Relaxed crystal structures

ThReN3 (R-3c), relaxed in r2SCAN+rVV10:
{"group": "R-3c", "cell": {"a": 5.593, "c": 13.405}, "sites": [["Th", "6a", 0, 0, 0.25], ["Re", "6b", 0, 0, 0], ["N", "18e", 0.4338, 0, 0.25]]}

Th2SbAsN2 (P-4m2), relaxed in r2SCAN+rVV10:
{"group": "P-4m2", "cell": {"a": 4.155, "c": 7.696}, "sites": [["Th", "2g", 0, 0.5, 0.1455], ["N", "1a", 0, 0, 0], ["N", "1b", 0.5, 0.5, 0], ["As", "1c", 0.5, 0.5, 0.5], ["Sb", "1d", 0, 0, 0.5]]}

ThSbN (I4/mmm), relaxed in r2SCAN+rVV10:
{"group": "I4/mmm", "cell": {"a": 4.253, "c": 15.487}, "sites": [["Th", "4e", 0, 0, 0.1802], ["N", "4d", 0, 0.5, 0.25], ["Sb", "4c", 0, 0.5, 0]]}

ThNTe (P4/nmm), relaxed in PBEsol:
{"group": "P4/nmm", "origin": 2, "cell": {"a": 4.35, "c": 7.287}, "sites": [["Th", "2c", 0.25, 0.25, 0.1418], ["N", "2a", 0.75, 0.25, 0], ["Te", "2b", 0.75, 0.25, 0.5]]}

BiThN (P4/nmm), relaxed in r2SCAN+rVV10:
{"group": "P4/nmm", "origin": 2, "cell": {"a": 4.345, "c": 7.78}, "sites": [["Th", "2c", 0.25, 0.25, 0.1335], ["N", "2a", 0.75, 0.25, 0], ["Bi", "2b", 0.75, 0.25, 0.5]]}

BiTh2AsN2 (P-4m2), relaxed in r2SCAN+rVV10:
{"group": "P-4m2", "cell": {"a": 4.195, "c": 7.734}, "sites": [["Th", "2g", 0, 0.5, 0.1426], ["N", "1a", 0, 0, 0], ["N", "1b", 0.5, 0.5, 0], ["As", "1c", 0.5, 0.5, 0.5], ["Bi", "1d", 0, 0, 0.5]]}

BiTh2AsN2 (Amm2), relaxed in r2SCAN+rVV10:
{"group": "Amm2", "cell": {"a": 4.146, "b": 4.198, "c": 15.611}, "sites": [["Bi", "2a", 0, 0, 0], ["As", "2b", 0.5, 0, 0.4672], ["Th", "2a", 0, 0, 0.3081], ["Th", "2b", 0.5, 0, 0.666], ["N", "2a", 0, 0, 0.7388], ["N", "2b", 0.5, 0, 0.234]]}

Th2AsN2 (P-3m1), relaxed in r2SCAN+rVV10:
{"group": "P-3m1", "cell": {"a": 3.983, "c": 7.48}, "sites": [["Th", "2d", "1/3", "2/3", 0.3017], ["N", "2d", "1/3", "2/3", 0.6221], ["As", "1a", 0, 0, 0]]}
